Relaxed structures: Ag4Si2TeSe5

In Ag4Si2TeSe5, every Ag atom was replaced by Cu or Au. Each began in the structure of Ag4Si2TeSe5, and the atoms and the lattice relaxed within its symmetry.

Ag4Si2TeSe5 (Cm), relaxed in HSE06:
{"group": "Cm", "cell": {"a": 7.495, "b": 12.292, "c": 7.492, "beta": 115.49}, "sites": [["Ag", "4b", 0.0013, 0.3453, 0.0055], ["Ag", "4b", 0.4988, 0.3314, 0.4945], ["Se", "2a", 0.3436, 0, 0.1584], ["Se", "4b", 0.3857, 0.1543, 0.6155], ["Se", "4b", 0.3884, 0.3434, 0.1101], ["Si", "2a", 0.4691, 0, 0.515], ["Si", "2a", 0.4867, 0.5, 0.0296], ["Te", "2a", 0.3551, 0.5, 0.643]]}

Cu4Si2TeSe5 (Cm), relaxed in PBEsol:
{"group": "Cm", "cell": {"a": 6.819, "b": 11.565, "c": 6.816, "beta": 109.48}, "sites": [["Cu", "4b", 0.0017, 0.3374, 0.0002], ["Cu", "4b", 0.0074, 0.176, 0.4912], ["Se", "2a", 0.3632, 0, 0.1368], ["Se", "4b", 0.3715, 0.3306, 0.1252], ["Se", "4b", 0.3732, 0.1668, 0.6301], ["Si", "2a", 0.4716, 0, 0.5133], ["Si", "2a", 0.4865, 0.5, 0.0282], ["Te", "2a", 0.374, 0.5, 0.6256]]}

Cu4Si2TeSe5 (Cm), relaxed in HSE06:
{"group": "Cm", "cell": {"a": 6.936, "b": 11.704, "c": 6.934, "beta": 110.83}, "sites": [["Cu", "4b", 0.0018, 0.3368, 0.0001], ["Cu", "4b", 0.0059, 0.1753, 0.4926], ["Se", "2a", 0.3574, 0, 0.1426], ["Se", "4b", 0.3756, 0.3349, 0.1226], ["Se", "4b", 0.3759, 0.1631, 0.6259], ["Si", "2a", 0.4708, 0, 0.5138], ["Si", "2a", 0.4862, 0.5, 0.0288], ["Te", "2a", 0.3699, 0.5, 0.6296]]}

Au4Si2TeSe5 (Cm), relaxed in PBEsol:
{"group": "Cm", "cell": {"a": 8.393, "b": 12.184, "c": 6.749, "beta": 117.76}, "sites": [["Au", "4b", 0.1448, 0.185, 0.5438], ["Au", "4b", 0.3477, 0.167, 0.0384], ["Se", "2a", 0.1943, 0.5, 0.8762], ["Se", "4b", 0.0232, 0.1721, 0.8274], ["Se", "4b", 0.1484, 0.3547, 0.3381], ["Si", "2a", 0.0618, 0.5, 0.4873], ["Si", "2a", 0.4962, 0.5, 0.9479], ["Te", "2a", 0.2163, 0, 0.3961]]}

Au4Si2TeSe5 (Cm), relaxed in HSE06:
{"group": "Cm", "cell": {"a": 8.748, "b": 12.363, "c": 6.95, "beta": 119.27}, "sites": [["Au", "4b", 0.1393, 0.1793, 0.5341], ["Au", "4b", 0.3448, 0.1637, 0.047], ["Se", "2a", 0.212, 0.5, 0.8776], ["Se", "4b", 0.0308, 0.166, 0.8197], ["Se", "4b", 0.1373, 0.3561, 0.3498], ["Si", "2a", 0.0019, 0, 0.9409], ["Si", "2a", 0.0609, 0.5, 0.4943], ["Te", "2a", 0.218, 0, 0.3888]]}

Au4Si2TeSe5 (Cm), held on the lattice of Ag4Si2TeSe5, relaxed in r2SCAN:
{"group": "Cm", "cell": {"a": 7.478, "b": 12.217, "c": 7.474, "beta": 115.41}, "sites": [["Au", "4b", 0.0395, 0.3777, 0.0061], ["Au", "4b", 0.4333, 0.3205, 0.4647], ["Se", "2a", 0.3593, 0, 0.1681], ["Se", "4b", 0.3673, 0.1506, 0.6218], ["Se", "4b", 0.4087, 0.3343, 0.115], ["Si", "2a", 0.4796, 0, 0.5274], ["Si", "2a", 0.4979, 0.5, 0.0402], ["Te", "2a", 0.3686, 0.5, 0.6465]]}

Au4Si2TeSe5 (Cm), held on the lattice of Ag4Si2TeSe5, relaxed in PBEsol:
{"group": "Cm", "cell": {"a": 7.352, "b": 12.079, "c": 7.346, "beta": 113.66}, "sites": [["Au", "4b", 0.0285, 0.374, 0.0014], ["Au", "4b", 0.4739, 0.3254, 0.4815], ["Se", "2a", 0.3512, 0, 0.1617], ["Se", "4b", 0.3666, 0.1571, 0.6227], ["Se", "4b", 0.396, 0.331, 0.1122], ["Si", "2a", 0.4725, 0, 0.5228], ["Si", "2a", 0.4861, 0.5, 0.0339], ["Te", "2a", 0.3633, 0.5, 0.6432]]}

Au4Si2TeSe5 (Cm), held on the lattice of Ag4Si2TeSe5, relaxed in HSE06:
{"group": "Cm", "cell": {"a": 7.495, "b": 12.29, "c": 7.493, "beta": 115.47}, "sites": [["Au", "4b", 0.0327, 0.3767, 0.9971], ["Au", "4b", 0.4492, 0.3245, 0.4775], ["Se", "2a", 0.3555, 0, 0.1651], ["Se", "4b", 0.369, 0.1511, 0.6168], ["Se", "4b", 0.4046, 0.3371, 0.1177], ["Si", "2a", 0.4768, 0, 0.5224], ["Si", "2a", 0.4948, 0.5, 0.0418], ["Te", "2a", 0.3647, 0.5, 0.6497]]}
